Relaxed surfaces of KGdO2 (R-3m)

Miller indices refer to the conventional cell with roughly a = 3.5 Å, c = 18.6 Å. A slab's termination, or an adsorbate's site, needn't be the most stable one. Unless it was free, the lattice is the bulk crystal's, which may come from another functional.

A (10-14) slab (6 Gd, 6 K and 12 O atoms), relaxed in r2SCAN:
24
Lattice="3.5167 0 0 0 7.419 0 0 0 28.7197" pbc="T T F"
K 0 3.313 7.794
O 1.758 5.54 7.937
Gd 0 6.955 8.119
O 1.758 1.131 8.214
O 0 7.17 10.321
Gd 1.758 1.337 10.507
K 1.758 4.97 10.558
O 0 2.831 10.74
O 1.758 1.42 12.869
Gd 0 2.949 13.094
K 0 6.672 13.067
O 1.758 4.491 13.3
O 0 3.092 15.419
Gd 1.758 4.635 15.626
K 1.758 0.912 15.653
O 0 6.164 15.851
O 1.758 4.753 17.979
K 0 2.613 18.162
Gd 0 6.247 18.213
O 1.758 0.413 18.399
O 0 6.453 20.506
Gd 1.758 0.629 20.601
O 0 2.043 20.782
K 1.758 4.27 20.926

A (0001) slab (12 Gd, 12 K and 24 O atoms), relaxed in r2SCAN:
48
Lattice="6.0911 0 0 0 7.0334 0 0 0 34.187" pbc="T T F"
K 3.018 1.952 8.075
K 6.063 6.84 8.075
O 1.993 0.074 9.672
O 5.039 1.684 9.672
O 2.056 3.475 9.779
O 5.101 5.317 9.78
Gd 0.999 1.766 10.922
Gd 4.083 3.545 10.852
Gd 1.038 5.247 10.852
Gd 4.044 7.026 10.922
O 3.045 1.761 12.07
O 6.088 3.528 12.052
O 3.043 5.264 12.052
O 6.09 7.031 12.069
K 5.067 1.766 13.995
K 2.04 3.519 13.986
K 5.086 5.273 13.986
K 2.021 7.026 13.995
O 4.061 -0.001 15.922
O 1.015 1.759 15.922
O 4.062 3.518 15.923
O 1.017 5.274 15.923
Gd 6.09 0 17.093
Gd 3.044 1.758 17.093
Gd 0.001 3.517 17.094
Gd 3.047 5.275 17.094
O 2.029 0.001 18.264
O 5.074 1.757 18.264
O 2.03 3.516 18.265
O 5.076 5.276 18.265
K 4.051 0.002 20.201
K 1.005 1.756 20.201
K 4.07 3.51 20.192
K 1.024 5.283 20.192
O 0.003 0.011 22.135
O 3.048 1.747 22.135
O 0.001 3.514 22.118
O 3.046 5.278 22.117
Gd 2.008 0.028 23.335
Gd 5.053 1.73 23.335
Gd 2.047 3.509 23.265
Gd 5.092 5.283 23.265
O 0.99 1.8 24.407
O 4.035 6.991 24.408
O 4.098 3.591 24.515
O 1.052 5.201 24.515
K 0.028 3.323 26.112
K 3.073 5.468 26.112

A (10-17) slab (12 Gd, 12 K and 24 O atoms), relaxed in r2SCAN:
48
Lattice="7.0334 0 0 -1.7583 9.4367 0 0 0 27.5832" pbc="T T F"
K 1.758 1.805 7.672
O 0.081 0.136 8.622
O 3.434 0.136 8.62
Gd 3.517 8.136 8.908
Gd 0.001 8.021 9.043
O 1.799 6.643 9.177
O 5.234 6.656 9.191
K -0.047 4.586 9.722
K 3.55 4.63 9.704
O 1.755 2.572 10.456
O 5.276 2.579 10.603
Gd -0.01 1.064 10.73
Gd 3.527 1.071 10.724
O 3.515 8.938 10.971
O 0.003 8.914 11.067
K 1.793 6.88 11.866
K 5.241 6.882 11.876
O -0.005 4.852 12.558
O 3.52 4.856 12.607
Gd 1.758 3.335 12.745
Gd 5.275 3.316 12.783
O 0.02 1.785 12.964
O 3.499 1.787 12.96
K 0.003 9.18 13.788
K 3.513 9.168 13.795
O 1.776 7.124 14.623
O 5.255 7.125 14.62
Gd 0 5.595 14.799
Gd 3.517 5.575 14.838
O 1.755 4.055 14.976
O 5.279 4.059 15.025
K 0.034 2.029 15.707
K 3.482 2.032 15.717
O 3.514 9.433 16.516
O 0.001 9.409 16.612
Gd 1.747 7.839 16.858
Gd 5.285 7.847 16.853
O -0.001 6.331 16.98
O 3.52 6.338 17.127
K 1.724 4.282 17.878
K 5.322 4.326 17.861
O 0.041 2.254 18.392
O 3.476 2.268 18.406
Gd 5.273 0.89 18.54
Gd 1.758 0.774 18.675
O 1.841 8.774 18.963
O 5.194 8.774 18.961
K 3.517 7.104 19.91
